Relaxed structures from a DFT study of the gas-phase reaction MoO2Br2 + SiF(OH)(OSiH3)2 → MoO(OSiF(OSiH3)2)(OH)Br2; second reactant: a molecular model of a silanol beside a fluoride, surface modeled: silica

They can include metastable forms and fragments. Learned potentials proposed many of the starting structures.

A free molecule (2 Br, 1 F, 7 H, 1 Mo, 5 O and 3 Si atoms, singlet), relaxed in ωB97X-D3(BJ):
19
pbc="F F F"
Mo 0.623 0.287 1.944
Br 1.061 -1.592 0.305
Br 0.777 2.65 2.498
O 2.405 0.004 2.337
H 3.133 -0.14 1.72
O -0.117 -0.403 3.229
O -0.784 0.625 0.8
Si -1.237 0.685 -0.779
F -2.291 1.86 -0.881
O 0.03 1.069 -1.694
Si 1.632 1.359 -1.511
H 2.439 0.297 -2.149
H 1.947 2.684 -2.091
H 1.959 1.41 -0.055
O -1.935 -0.677 -1.229
Si -2.315 -2.199 -0.715
H -1.402 -3.178 -1.347
H -2.219 -2.27 0.762
H -3.709 -2.468 -1.143

The reactants' complex (2 Br, 1 F, 7 H, 1 Mo, 5 O and 3 Si atoms, singlet), relaxed in ωB97X-D3(BJ):
19
pbc="F F F"
Mo 2.306 0.055 -1.554
Br 1.387 1.962 -2.71
Br 0.906 -1.758 -0.732
O 3.032 -0.734 -2.813
O 3.566 0.464 -0.554
O 1.086 1.141 0.315
H 1.649 1.79 0.753
Si -0.527 1.136 0.691
F -0.82 2.567 1.309
O -0.868 0.028 1.793
Si -0.306 -1.275 2.633
H -0.836 -1.172 4.012
H -0.796 -2.52 1.997
H 1.177 -1.253 2.656
O -1.363 0.949 -0.654
Si -2.209 -0.121 -1.582
H -3.502 0.513 -1.931
H -2.445 -1.369 -0.817
H -1.434 -0.404 -2.811
